Relaxed surfaces of Ag2B2SeTe3 (C2)

Miller indices refer to the conventional cell with roughly a = 12.1 Å, b = 6.0 Å, c = 5.9 Å, beta = 120.3°. A slab's termination, or an adsorbate's site, needn't be the most stable one. Unless it was free, the lattice is the bulk crystal's, which may come from another functional.

A (110) slab (6 Ag, 6 B, 3 Se and 9 Te atoms), relaxed in r2SCAN with the first 8 atoms held:
24
Lattice="5.952 0 0 2.7346 5.8704 0 0 0 28.8407" pbc="T T F"
Ag 4.3 4.209 12.438
Te 5.7 0.33 12.901
Ag 1.652 2.274 13.628
Se 5.952 4.191 14.577
B 7.281 5.767 14.846
Te 3.469 1.788 15.613
B 4.622 3.719 16.105
Te 2.976 5.313 16.402
Te 2.051 3.011 7.438
Ag 4.348 1.813 7.761
Ag 4.068 4.557 8.59
Se 6.033 0.952 9.4
B 1.415 2.592 9.585
Te 6.197 4.455 10.339
B 4.606 0.514 10.871
Te 2.982 2.108 11.189
Ag 1.758 1.462 17.909
Te 5.726 3.447 18.082
Ag 7.671 5.243 18.861
Se 3.461 1.364 19.941
B 4.612 3.152 20.044
B 1.592 1.112 20.465
Te 3.501 4.951 20.909
Te 6.295 2.644 21.49

A (210) slab (12 Ag, 12 B, 6 Se and 18 Te atoms), relaxed in r2SCAN with the first 16 atoms held:
48
Lattice="5.952 0 0 -0.4828 15.8518 0 0 0 24.6873" pbc="T T F"
Te 2.976 7.87 11.08
B 4.622 6.268 11.326
B 4.547 2.244 11.4
Te 2.483 12.321 11.361
Ag 4.387 14.396 11.406
Te 3.469 4.282 11.5
Ag 4.3 10.289 11.583
Se 3.217 0.667 11.668
Te 0.241 2.33 13.02
B 1.888 0.727 13.266
Te 5.7 6.78 13.301
Ag 1.652 8.856 13.345
B 1.33 12.555 13.34
Te 0.251 14.594 13.44
Ag 1.565 4.749 13.523
Se 0 10.978 13.608
Te 3.061 3.128 6.939
Te 2.184 7.576 7.318
Te 3.013 15.397 7.276
Se 2.75 11.955 7.892
B 4.088 1.556 7.958
Ag 3.944 5.566 7.957
Ag 3.98 9.49 7.953
B 3.861 13.572 8.251
Te -0.114 13.63 9.104
Ag 1.754 4.156 9.258
Ag 1.824 0.205 9.441
Te 5.67 2.01 9.44
B 1.381 7.814 9.399
B 1.359 11.823 9.441
Te 0.224 9.859 9.52
Se -0.009 6.231 9.703
Te 2.928 12.607 15.037
Te 2.972 1.158 15.23
B 4.507 7.028 15.233
Ag 4.898 3.154 15.346
B 4.667 11.023 15.269
Te 3.452 9.022 15.362
Se 3.281 5.31 15.544
Ag 4.403 14.927 15.631
B 1.517 5.249 16.361
B 1.364 1.425 16.735
Ag 0.846 13.609 16.767
Te 0.118 6.888 16.931
Ag 1.223 9.43 16.858
Te 0.748 3.443 17.418
Te 5.396 11.367 17.359
Se 0.477 0.045 17.681
